Relaxed structures from a DFT study of Sb on B's site at the coherent twin boundary on (111) in BN (F-43m)

They can include metastable forms and reference structures, such as a clean host or a free molecule. Learned potentials proposed many of the starting structures, and made any amorphous part.

A guest at one site (B191N192Sb), relaxed in r2SCAN:
384
Lattice="7.6573 -4.4209 0 0 8.8419 0 0 0 33.382" pbc="T T T"
N 6.381 -2.219 1.521
N 2.552 -0.008 1.521
N 5.105 -0.008 1.52
N 1.276 2.202 1.521
N 3.828 2.203 1.521
N 6.381 2.204 1.52
N 0 4.413 1.521
N 2.552 4.413 1.52
N 5.105 4.413 1.521
N 1.276 6.624 1.52
N 3.829 6.624 1.521
N 0 8.834 1.522
B 3.829 -0.745 2.039
B 6.381 -0.746 2.039
B 0 1.465 2.041
B 2.552 1.465 2.04
B 5.106 1.466 2.038
B 1.276 3.675 2.039
B 3.828 3.676 2.039
B 6.381 3.676 2.041
B 0 5.887 2.039
B 2.551 5.887 2.038
B 5.105 5.886 2.04
B 1.276 8.097 2.041
N 3.83 -0.746 3.597
N 6.381 -0.749 3.597
N 0 1.463 3.601
N 2.553 1.463 3.6
N 5.107 1.464 3.594
N 1.276 3.672 3.597
N 3.827 3.675 3.597
N 6.381 3.675 3.601
N 0 5.885 3.598
N 2.55 5.885 3.594
N 5.105 5.884 3.6
N 1.276 8.096 3.601
B 5.104 -1.485 4.117
B 1.275 0.726 4.122
B 3.833 0.729 4.113
B 6.382 0.724 4.113
B 0 2.936 4.118
B 2.553 2.936 4.117
B 5.104 2.937 4.115
B 1.275 5.144 4.113
B 3.824 5.15 4.113
B 6.382 5.147 4.122
B 0 7.36 4.12
B 2.554 7.358 4.115
N 5.103 -1.486 5.677
N 1.277 0.725 5.685
N 3.839 0.73 5.668
N 6.383 0.718 5.669
N 0 2.934 5.68
N 2.554 2.935 5.677
N 5.102 2.936 5.672
N 1.275 5.139 5.669
N 6.38 5.146 5.685
N 3.819 5.15 5.668
N 0 7.355 5.682
N 2.555 7.357 5.672
B 6.377 -2.22 6.197
B 2.57 -0.003 6.182
B 5.11 -0.014 6.193
B 1.28 2.201 6.197
B 3.831 2.2 6.197
B 6.379 2.186 6.185
B 0 4.405 6.196
B 2.548 4.407 6.193
B 5.087 4.418 6.182
B 1.278 6.607 6.185
B 3.826 6.621 6.197
B 0 8.826 6.217
N 2.595 0.002 7.719
N 6.369 2.17 7.728
N 5.062 4.423 7.719
N 1.288 6.591 7.728
N 6.375 -2.214 7.757
N 5.114 -0.018 7.759
N 1.283 2.207 7.757
N 3.827 2.198 7.768
N 0 4.407 7.765
N 2.543 4.403 7.759
N 3.83 6.619 7.768
N 0 8.822 7.804
B 1.39 -0.796 8.229
B 6.267 3.625 8.229
B 3.858 -0.751 8.288
B 6.383 -0.74 8.295
B 5.095 1.444 8.291
B 0 1.502 8.264
B 2.556 1.462 8.282
B 1.274 3.681 8.295
B 3.8 3.67 8.289
B 0 5.883 8.276
B 2.562 5.865 8.291
B 5.102 5.883 8.282
N 1.675 -0.916 9.675
N 5.982 3.505 9.675
N 0 1.664 9.817
N 3.92 -0.76 9.889
N 6.383 -0.718 9.89
N 5.067 1.407 9.886
N 2.547 1.453 9.874
N 1.274 3.703 9.89
N 3.738 3.661 9.889
N 2.59 5.828 9.886
N 0 5.894 9.858
N 5.11 5.874 9.874
B 6.364 -2.169 10.415
B 2.665 -0.034 10.377
B 5.124 -0.018 10.423
B 3.806 2.19 10.413
B 6.312 2.159 10.384
B 1.293 2.252 10.415
B 0 4.428 10.411
B 2.533 4.403 10.423
B 4.992 4.387 10.377
B 1.345 6.579 10.384
B 3.851 6.61 10.413
Sb 0 8.645 10.476
N 3.836 -2.21 11.988
N 6.379 -2.194 12.004
N 2.548 -0.002 11.987
N 5.107 0.005 11.999
N 1.278 2.227 12.004
N 3.821 2.211 11.988
N 6.368 2.223 11.994
N 0 4.438 11.989
N 2.551 4.426 11.999
N 5.109 4.419 11.987
N 1.289 6.644 11.994
N 0 0.103 12.435
B 2.557 -1.469 12.518
B 5.102 -1.461 12.525
B 3.828 0.743 12.518
B 6.378 0.748 12.523
B 0 2.966 12.523
B 2.556 2.96 12.525
B 5.1 2.952 12.518
B 1.279 5.169 12.523
B 3.829 5.164 12.518
B 6.359 -3.635 12.64
B 1.298 0.786 12.64
B 0 7.377 12.606
N 2.553 -1.461 14.092
N 5.099 -1.459 14.096
N 6.383 0.747 14.093
N 3.833 0.751 14.092
N 0 2.96 14.094
N 2.558 2.962 14.096
N 5.104 2.96 14.092
N 1.274 5.167 14.093
N 3.824 5.172 14.092
N 0 7.354 14.15
N 6.335 -3.647 14.174
N 1.323 0.774 14.174
B 1.288 -0.725 14.646
B 3.828 -0.721 14.614
B 6.378 -0.725 14.615
B 5.108 1.485 14.612
B 1.279 3.696 14.615
B 3.829 3.7 14.614
B 6.369 3.696 14.646
B 0 5.895 14.638
B 2.549 5.906 14.612
B 5.082 -2.924 14.652
B 0 1.496 14.652
B 2.575 1.497 14.652
N 5.09 -2.927 16.203
N 1.28 -0.726 16.196
N 3.827 -0.722 16.181
N 6.38 -0.726 16.18
N 0 1.492 16.2
N 2.567 1.494 16.203
N 5.107 1.486 16.18
N 1.277 3.695 16.18
N 3.83 3.699 16.181
N 6.377 3.695 16.196
N 0 5.897 16.194
N 2.55 5.907 16.18
B 3.822 -2.195 16.71
B 6.376 -2.195 16.712
B 0 0.012 16.711
B 2.557 0.015 16.711
B 5.105 0.012 16.7
B 1.281 2.226 16.712
B 3.835 2.226 16.71
B 6.381 2.218 16.708
B 0 4.428 16.706
B 2.553 4.433 16.7
B 5.1 4.436 16.711
B 1.276 6.639 16.708
N 3.824 -2.197 18.268
N 6.379 -2.198 18.268
N 0 0.011 18.268
N 2.554 0.011 18.268
N 5.105 0.011 18.263
N 1.278 2.223 18.268
N 3.833 2.224 18.268
N 6.381 2.219 18.267
N 0 4.428 18.266
N 2.552 4.432 18.263
N 5.103 4.432 18.268
N 1.276 6.64 18.267
B 6.38 -3.673 18.786
B 2.551 -1.463 18.787
B 5.103 -1.462 18.785
B 1.277 0.748 18.786
B 3.83 0.748 18.785
B 6.381 0.745 18.784
B 0 2.957 18.787
B 2.554 2.959 18.785
B 5.106 2.958 18.787
B 1.276 5.166 18.784
B 3.827 5.169 18.785
B 0 7.377 18.785
N 6.381 -3.675 20.344
N 2.551 -1.465 20.345
N 5.104 -1.464 20.344
N 1.276 0.746 20.344
N 3.829 0.746 20.344
N 6.381 0.745 20.343
N 0 2.956 20.345
N 2.553 2.956 20.344
N 5.106 2.956 20.345
N 1.276 5.166 20.343
N 3.828 5.167 20.344
N 0 7.376 20.344
B 5.104 -2.939 20.862
B 1.276 -0.729 20.863
B 3.828 -0.728 20.863
B 6.381 -0.729 20.863
B 0 1.482 20.863
B 2.553 1.482 20.862
B 5.105 1.482 20.863
B 1.276 3.692 20.863
B 3.829 3.693 20.863
B 6.381 3.692 20.863
B 0 5.902 20.862
B 2.552 5.903 20.863
N 5.105 -2.941 22.421
N 1.276 -0.73 22.422
N 3.828 -0.73 22.421
N 6.381 -0.731 22.421
N 0 1.48 22.421
N 2.553 1.48 22.421
N 5.105 1.48 22.421
N 1.276 3.69 22.421
N 3.829 3.691 22.421
N 6.381 3.691 22.422
N 0 5.901 22.421
N 2.552 5.901 22.421
B 3.828 -2.205 22.94
B 6.381 -2.205 22.94
B 0 0.006 22.94
B 2.552 0.006 22.94
B 5.105 0.006 22.94
B 1.276 2.216 22.94
B 3.829 2.216 22.94
B 6.381 2.216 22.94
B 0 4.427 22.939
B 2.552 4.427 22.94
B 5.105 4.427 22.94
B 1.276 6.637 22.94
N 3.829 -2.206 24.498
N 6.381 -2.206 24.498
N 0 0.004 24.498
N 2.552 0.004 24.498
N 5.105 0.004 24.498
N 1.276 2.215 24.498
N 3.829 2.215 24.498
N 6.381 2.214 24.498
N 0 4.425 24.498
N 2.552 4.425 24.498
N 5.105 4.425 24.498
N 1.276 6.635 24.498
B 6.381 -3.681 25.021
B 2.552 -1.47 25.021
B 5.105 -1.47 25.021
B 1.276 0.74 25.021
B 3.829 0.74 25.021
B 6.381 0.74 25.021
B 0 2.951 25.021
B 2.552 2.951 25.021
B 5.105 2.951 25.021
B 1.276 5.161 25.021
B 3.829 5.161 25.021
B 0 7.372 25.021
N 6.381 -3.683 26.592
N 2.552 -1.472 26.592
N 5.105 -1.472 26.592
N 1.276 0.738 26.592
N 3.829 0.738 26.592
N 6.381 0.738 26.592
N 0 2.949 26.592
N 2.552 2.949 26.592
N 5.105 2.949 26.592
N 1.276 5.159 26.592
N 3.829 5.159 26.592
N 0 7.37 26.592
B 3.829 -2.209 27.113
B 6.381 -2.209 27.113
B 0 0.001 27.113
B 2.552 0.001 27.113
B 5.105 0.001 27.113
B 1.276 2.212 27.113
B 3.829 2.211 27.113
B 6.381 2.211 27.113
B 0 4.422 27.113
B 2.552 4.422 27.113
B 5.105 4.422 27.113
B 1.276 6.632 27.113
N 3.829 -2.211 28.671
N 6.381 -2.211 28.671
N 0 -0.001 28.671
N 2.552 -0.001 28.671
N 5.105 -0.001 28.671
N 1.276 2.21 28.671
N 3.829 2.21 28.671
N 6.381 2.21 28.671
N 0 4.42 28.671
N 2.552 4.42 28.671
N 5.105 4.42 28.671
N 1.276 6.631 28.671
B 3.829 -0.738 29.19
B 6.381 -0.738 29.19
B 0 1.472 29.19
B 2.552 1.472 29.19
B 5.105 1.472 29.19
B 1.276 3.683 29.19
B 3.829 3.683 29.19
B 6.381 3.683 29.19
B 0 5.893 29.19
B 2.552 5.893 29.19
B 5.105 5.893 29.19
B 1.276 8.104 29.19
N 3.829 -0.74 30.748
N 6.381 -0.74 30.748
N 0 1.471 30.748
N 2.552 1.471 30.748
N 5.105 1.471 30.748
N 1.276 3.681 30.748
N 3.829 3.681 30.748
N 6.381 3.681 30.748
N 0 5.892 30.748
N 2.552 5.892 30.748
N 5.105 5.891 30.748
N 1.276 8.102 30.748
B 5.105 -1.477 31.267
B 1.276 0.733 31.267
B 3.829 0.733 31.267
B 6.381 0.733 31.267
B 0 2.944 31.267
B 2.552 2.944 31.267
B 5.105 2.944 31.267
B 1.276 5.154 31.267
B 3.829 5.154 31.267
B 6.381 5.154 31.267
B 0 7.365 31.267
B 2.552 7.365 31.267
N 5.105 -1.479 32.825
N 1.276 0.731 32.826
N 3.829 0.731 32.826
N 6.381 0.732 32.825
N 0 2.942 32.826
N 2.552 2.942 32.825
N 5.105 2.942 32.826
N 1.276 5.153 32.825
N 3.829 5.152 32.826
N 6.381 5.152 32.826
N 0 7.363 32.825
N 2.552 7.363 32.826
B 6.381 -2.217 33.344
B 2.552 -0.006 33.344
B 5.105 -0.006 33.344
B 1.276 2.204 33.344
B 3.828 2.204 33.344
B 6.381 2.205 33.344
B 0 4.415 33.344
B 2.552 4.415 33.344
B 5.105 4.415 33.344
B 1.276 6.626 33.344
B 3.829 6.625 33.344
B 0 8.836 33.344

A guest at one site (B191N192Sb), relaxed in r2SCAN:
384
Lattice="7.6573 -4.4209 0 0 8.8419 0 0 0 33.382" pbc="T T T"
N 3.817 -2.204 1.495
N 6.378 -2.21 1.501
N 0 0 1.506
N 2.555 0.003 1.501
N 5.105 0 1.51
N 1.28 2.211 1.501
N 3.841 2.217 1.495
N 6.383 2.207 1.501
N 0 4.407 1.495
N 2.553 4.421 1.51
N 5.103 4.424 1.501
N 1.275 6.628 1.501
B 5.085 -2.936 2.003
B 1.279 -0.738 2.019
B 3.825 -0.732 2.025
B 6.38 -0.743 2.025
B 0 1.477 2.019
B 2.573 1.485 2.003
B 5.111 1.475 2.025
B 1.278 3.678 2.025
B 3.833 3.688 2.025
B 6.379 3.682 2.019
B 0 5.871 2.003
B 2.547 5.896 2.025
N 5.066 -2.925 3.54
N 2.592 1.496 3.54
N 0 5.849 3.54
N 1.282 -0.74 3.582
N 3.823 -0.728 3.595
N 6.376 -0.746 3.595
N 0 1.48 3.582
N 5.116 1.474 3.595
N 1.282 3.675 3.595
N 3.835 3.693 3.595
N 6.376 3.681 3.582
N 2.542 5.895 3.595
B 6.323 -3.651 4.047
B 1.335 0.77 4.047
B 0 7.301 4.047
B 2.55 -1.472 4.119
B 5.088 -1.464 4.111
B 3.847 0.747 4.111
B 6.381 0.716 4.111
B 0 2.944 4.118
B 5.108 2.949 4.119
B 2.57 2.957 4.111
B 1.277 5.137 4.111
B 3.811 5.168 4.111
N 6.13 -3.539 5.533
N 1.528 0.882 5.532
N 0 7.078 5.532
N 2.543 -1.468 5.694
N 5.07 -1.44 5.698
N 6.37 0.69 5.698
N 3.875 0.75 5.698
N 0 2.936 5.694
N 2.588 2.981 5.698
N 5.115 2.953 5.694
N 1.288 5.111 5.698
N 3.783 5.171 5.698
B 3.812 -2.201 6.234
B 6.326 -2.162 6.208
B 2.623 0.024 6.208
B 5.105 0 6.229
B 6.367 2.138 6.208
B 3.846 2.22 6.234
B 1.332 2.259 6.208
B 0 4.401 6.234
B 2.553 4.421 6.229
B 5.035 4.444 6.208
B 1.291 6.559 6.208
Sb 0 0 6.373
N 3.822 -2.206 7.806
N 6.376 -2.221 7.812
N 2.546 0.01 7.812
N 5.105 0 7.804
N 1.282 2.2 7.812
N 3.836 2.215 7.806
N 6.394 2.211 7.812
N 0 4.412 7.806
N 2.553 4.421 7.804
N 5.112 4.431 7.812
N 1.264 6.632 7.812
B 3.829 -0.733 8.342
B 6.378 -0.739 8.342
B 5.108 1.472 8.342
B 1.28 3.682 8.342
B 3.829 3.688 8.342
B 2.55 5.892 8.342
B 5.102 -2.945 8.35
B 2.556 1.476 8.35
B 0 5.89 8.35
B 1.3 -0.751 8.488
N 0 0 8.469
B 0 1.501 8.488
B 6.357 3.67 8.488
N 5.11 -2.95 9.933
N 3.842 -0.74 9.924
N 6.377 -0.724 9.924
N 2.548 1.471 9.933
N 5.096 1.464 9.924
N 1.281 3.696 9.924
N 3.816 3.681 9.924
N 0 5.9 9.933
N 2.561 5.885 9.924
N 1.355 -0.782 10.033
N 0 1.565 10.033
N 6.303 3.638 10.033
B 0 0 10.424
B 5.105 0 10.449
B 2.553 4.421 10.449
B 3.835 -2.214 10.452
B 6.377 -2.183 10.491
B 2.579 -0.01 10.491
B 1.281 2.238 10.491
B 3.823 2.207 10.452
B 6.36 2.193 10.491
B 0 4.428 10.452
B 5.079 4.411 10.491
B 1.298 6.614 10.491
N 3.828 -2.21 12.018
N 6.371 -2.201 12.038
N 0 0 12.034
N 2.566 0.004 12.038
N 5.105 0 12.018
N 1.287 2.22 12.038
N 3.83 2.211 12.018
N 6.379 2.196 12.038
N 0 4.419 12.018
N 2.553 4.421 12.018
N 5.092 4.425 12.038
N 1.279 6.617 12.038
B 6.382 -3.685 12.546
B 2.555 -1.475 12.547
B 5.101 -1.471 12.547
B 1.276 0.736 12.546
B 3.834 0.739 12.547
B 6.381 0.732 12.547
B 2.557 2.95 12.547
B 5.103 2.946 12.547
B 0 2.95 12.547
B 1.277 5.152 12.547
B 3.824 5.16 12.547
B 0 7.369 12.546
N 6.38 -3.683 14.106
N 2.554 -1.474 14.105
N 5.101 -1.472 14.106
N 1.278 0.738 14.106
N 3.833 0.739 14.106
N 6.382 0.733 14.106
N 0 2.948 14.105
N 2.556 2.949 14.106
N 5.104 2.947 14.105
N 1.276 5.153 14.106
N 3.825 5.16 14.106
N 0 7.366 14.106
B 5.104 -2.946 14.622
B 1.276 -0.737 14.622
B 3.829 -0.736 14.623
B 6.381 -0.738 14.623
B 0 1.473 14.622
B 2.554 1.474 14.622
B 5.106 1.473 14.623
B 1.277 3.683 14.623
B 3.829 3.685 14.623
B 6.382 3.684 14.622
B 0 5.893 14.622
B 2.552 5.894 14.623
N 5.104 -2.947 16.181
N 1.277 -0.737 16.181
N 3.829 -0.736 16.182
N 6.381 -0.738 16.182
N 0 1.474 16.181
N 2.554 1.474 16.181
N 5.106 1.474 16.182
N 1.277 3.683 16.182
N 3.829 3.685 16.182
N 6.381 3.684 16.181
N 0 5.894 16.181
N 2.552 5.895 16.182
B 3.829 -2.21 16.699
B 6.381 -2.211 16.698
B 0 0 16.698
B 2.553 0 16.698
B 5.105 0 16.699
B 1.277 2.21 16.698
B 3.829 2.211 16.699
B 6.382 2.21 16.698
B 0 4.42 16.699
B 2.553 4.421 16.699
B 5.105 4.421 16.698
B 1.276 6.631 16.698
N 3.829 -2.21 18.258
N 6.381 -2.211 18.258
N 0 0 18.257
N 2.553 0 18.258
N 5.105 0 18.258
N 1.277 2.21 18.258
N 3.829 2.21 18.258
N 6.382 2.21 18.258
N 0 4.421 18.258
N 2.553 4.421 18.258
N 5.105 4.421 18.258
N 1.276 6.631 18.258
B 6.381 -3.684 18.774
B 2.553 -1.474 18.774
B 5.105 -1.474 18.774
B 1.276 0.737 18.774
B 3.829 0.737 18.774
B 6.381 0.737 18.774
B 0 2.947 18.774
B 2.553 2.947 18.774
B 5.105 2.947 18.774
B 1.276 5.158 18.774
B 3.829 5.158 18.774
B 0 7.368 18.774
N 6.381 -3.684 20.333
N 2.553 -1.474 20.333
N 5.105 -1.474 20.333
N 1.277 0.737 20.333
N 3.829 0.737 20.333
N 6.381 0.737 20.333
N 0 2.947 20.333
N 2.553 2.947 20.333
N 5.105 2.947 20.333
N 1.277 5.158 20.333
N 3.829 5.158 20.333
N 0 7.368 20.333
B 5.105 -2.947 20.85
B 1.277 -0.737 20.85
B 3.829 -0.737 20.85
B 6.381 -0.737 20.85
B 0 1.473 20.85
B 2.553 1.474 20.85
B 5.105 1.474 20.85
B 1.277 3.684 20.85
B 3.829 3.684 20.85
B 6.381 3.684 20.85
B 0 5.894 20.85
B 2.553 5.894 20.85
N 5.105 -2.947 22.409
N 1.277 -0.737 22.409
N 3.829 -0.737 22.409
N 6.381 -0.737 22.409
N 0 1.474 22.409
N 2.553 1.474 22.409
N 5.105 1.474 22.409
N 1.277 3.684 22.409
N 3.829 3.684 22.409
N 6.381 3.684 22.409
N 0 5.894 22.409
N 2.553 5.894 22.409
B 3.829 -2.211 22.926
B 6.381 -2.211 22.926
B 0 0 22.926
B 2.553 0 22.926
B 5.105 0 22.926
B 1.277 2.21 22.926
B 3.829 2.21 22.926
B 6.381 2.21 22.926
B 0 4.421 22.926
B 2.553 4.421 22.926
B 5.105 4.421 22.926
B 1.277 6.631 22.926
N 3.829 -2.211 24.485
N 6.381 -2.211 24.485
N 0 0 24.485
N 2.553 0 24.485
N 5.105 0 24.485
N 1.277 2.21 24.485
N 3.829 2.21 24.485
N 6.381 2.21 24.485
N 0 4.421 24.485
N 2.553 4.421 24.485
N 5.105 4.421 24.485
N 1.277 6.631 24.485
B 6.381 -3.684 25.006
B 2.553 -1.474 25.006
B 5.105 -1.474 25.006
B 1.277 0.737 25.006
B 3.829 0.737 25.006
B 6.381 0.737 25.006
B 0 2.947 25.006
B 2.553 2.947 25.006
B 5.105 2.947 25.006
B 1.277 5.158 25.006
B 3.829 5.158 25.006
B 0 7.368 25.006
N 6.381 -3.684 26.577
N 2.553 -1.474 26.578
N 5.105 -1.474 26.578
N 1.277 0.737 26.577
N 3.829 0.737 26.578
N 6.381 0.737 26.578
N 0 2.947 26.578
N 2.553 2.947 26.578
N 5.105 2.947 26.578
N 1.277 5.158 26.578
N 3.829 5.158 26.578
N 0 7.368 26.577
B 3.829 -2.211 27.097
B 6.381 -2.211 27.097
B 0 0 27.097
B 2.553 0 27.097
B 5.105 0 27.097
B 1.277 2.21 27.097
B 3.829 2.21 27.097
B 6.381 2.21 27.097
B 0 4.421 27.097
B 2.553 4.421 27.097
B 5.105 4.421 27.097
B 1.276 6.631 27.097
N 3.829 -2.211 28.655
N 6.381 -2.211 28.655
N 0 0 28.655
N 2.553 0 28.655
N 5.105 0 28.655
N 1.277 2.21 28.655
N 3.829 2.21 28.655
N 6.382 2.21 28.655
N 0 4.421 28.655
N 2.553 4.421 28.655
N 5.105 4.421 28.655
N 1.276 6.631 28.655
B 5.105 -2.947 29.173
B 1.276 -0.737 29.172
B 3.829 -0.737 29.172
B 6.381 -0.737 29.172
B 0 1.473 29.172
B 2.553 1.474 29.173
B 5.105 1.473 29.172
B 1.277 3.684 29.172
B 3.829 3.684 29.172
B 6.382 3.684 29.172
B 0 5.894 29.173
B 2.553 5.894 29.172
N 5.105 -2.947 30.732
N 1.276 -0.737 30.731
N 3.829 -0.737 30.731
N 6.381 -0.737 30.731
N 0 1.473 30.731
N 2.553 1.474 30.732
N 5.106 1.473 30.731
N 1.277 3.684 30.731
N 3.829 3.684 30.731
N 6.382 3.684 30.731
N 0 5.894 30.732
N 2.552 5.894 30.731
B 6.382 -3.684 31.248
B 2.552 -1.473 31.247
B 5.105 -1.473 31.249
B 1.276 0.737 31.248
B 3.83 0.737 31.249
B 6.381 0.736 31.249
B 0 2.946 31.247
B 2.553 2.948 31.249
B 5.106 2.948 31.247
B 1.277 5.157 31.249
B 3.828 5.158 31.249
B 0 7.368 31.248
N 6.381 -3.684 32.808
N 2.55 -1.472 32.804
N 5.104 -1.473 32.808
N 1.277 0.737 32.808
N 3.831 0.738 32.808
N 6.381 0.735 32.808
N 0 2.944 32.804
N 2.554 2.948 32.808
N 5.108 2.949 32.804
N 1.277 5.156 32.808
N 3.827 5.158 32.808
N 0 7.368 32.808
B 3.823 -2.207 33.322
B 6.381 -2.21 33.324
B 0 0 33.326
B 2.553 0 33.324
B 5.105 0 33.327
B 1.277 2.211 33.324
B 3.835 2.214 33.322
B 6.382 2.21 33.324
B 0 4.414 33.322
B 2.553 4.421 33.327
B 5.105 4.421 33.324
B 1.276 6.631 33.324
